Relaxed structures: I4/mmm In(001) on P63/mmc Ti(10-10)

6 cells of In(001) on 5 of Ti(10-10), with [120] along [2-423]; the film is strained by +4.5% and −0.9% in the plane and −3.4% along its normal. The learned potential PET-MAD placed the film on the substrate, for up to three pairs of terminations. DFT then relaxed up to 6 Å on each side of the interface, with the rest of the substrate held and the rest of the film rigid, and the same atoms of each slab alone.

The interface (In30Ti50), relaxed in r2SCAN+rVV10:
80
Lattice="-5.86 4.6375 0 -2.93 -9.275 0 0 0 35.84" pbc="T T F"
Ti -5.872 -5.793 6.904
Ti -2.942 -5.793 6.904
Ti -5.872 -1.156 6.904
Ti -2.942 -1.156 6.904
Ti -5.872 3.482 6.904
Ti -7.335 -3.477 7.705
Ti -4.405 -3.477 7.705
Ti -1.475 -3.477 7.705
Ti -4.405 1.16 7.705
Ti -1.475 1.16 7.705
Ti -4.401 -5.793 9.292
Ti -7.331 -1.156 9.292
Ti -4.401 -1.156 9.292
Ti -1.471 -1.156 9.292
Ti -4.401 3.482 9.292
Ti -2.934 -8.111 10.109
Ti -5.864 -3.474 10.109
Ti -2.934 -3.474 10.109
Ti -5.864 1.164 10.109
Ti -2.934 1.164 10.109
Ti -5.86 -5.797 11.798
Ti -2.93 -5.797 11.798
Ti -5.86 -1.159 11.798
Ti -2.93 -1.159 11.798
Ti -5.86 3.478 11.798
Ti -7.325 -3.478 12.644
Ti -4.395 -3.478 12.644
Ti -1.465 -3.478 12.644
Ti -4.395 1.159 12.644
Ti -1.465 1.159 12.644
Ti -1.401 -1.177 14.237
Ti -4.464 -1.139 14.236
Ti -4.399 -5.798 14.299
Ti -7.361 -1.113 14.314
Ti -4.363 3.433 14.303
Ti -2.926 -8.105 15.231
Ti -5.869 -3.488 15.228
Ti -5.86 1.163 15.258
Ti -2.987 -3.181 15.483
Ti -2.881 0.867 15.482
Ti -5.911 -5.824 16.638
Ti -2.905 -5.76 16.644
Ti -5.662 -1.217 16.671
Ti -6.05 3.542 16.671
Ti -2.926 -1.155 17.554
Ti -1.444 -3.664 17.765
Ti -7.325 -3.445 17.809
Ti -4.42 1.338 17.772
Ti -4.396 -7.894 17.89
Ti -4.415 -3.678 17.893
In -6.062 -5.719 19.436
In -0.433 -1.245 19.392
In -5.444 -1.051 19.391
In -2.773 -5.862 19.45
In -2.859 -2.882 20.276
In -2.994 0.571 20.299
In -2.918 -8.299 21.332
In -5.833 -3.287 21.303
In -4.914 2.374 22.043
In -6.987 -0.142 22.056
In -4.528 -5.872 22.364
In -3.03 -1.186 22.636
In -2.3 -6.607 24.566
In -6.695 -5.061 24.566
In -3.765 -3.515 24.566
In -0.835 -1.97 24.566
In -5.23 -0.424 24.566
In -2.3 1.122 24.566
In -3.031 -8.933 26.847
In -4.496 -5.841 26.847
In -1.566 -4.295 26.847
In -5.961 -2.749 26.847
In -3.031 -1.204 26.847
In -4.496 1.888 26.847
In -2.298 -6.608 29.155
In -6.693 -5.062 29.155
In -3.763 -3.516 29.155
In -0.833 -1.971 29.155
In -5.228 -0.425 29.155
In -2.298 1.121 29.155

The strained slab of I4/mmm In(001) alone (In30), relaxed in r2SCAN+rVV10:
30
Lattice="-5.86 4.6375 0 -2.93 -9.275 0 0 0 22.4" pbc="T T F"
In -2.315 -6.619 6.612
In -6.71 -5.074 6.612
In -3.78 -3.528 6.612
In -0.85 -1.982 6.612
In -5.245 -0.436 6.612
In -2.315 1.11 6.612
In -3.047 -8.942 8.919
In -4.512 -5.85 8.919
In -1.582 -4.304 8.919
In -5.977 -2.758 8.919
In -3.047 -1.213 8.919
In -4.512 1.879 8.919
In -2.315 -6.62 11.199
In -6.71 -5.075 11.199
In -3.78 -3.529 11.199
In -0.85 -1.983 11.199
In -5.245 -0.437 11.199
In -2.315 1.109 11.199
In -3.046 -8.946 13.48
In -4.512 -5.855 13.48
In -1.581 -4.309 13.48
In -5.976 -2.763 13.48
In -3.046 -1.217 13.48
In -4.512 1.874 13.48
In -2.313 -6.622 15.788
In -6.708 -5.076 15.788
In -3.778 -3.53 15.788
In -0.848 -1.984 15.788
In -5.243 -0.438 15.788
In -2.313 1.107 15.788
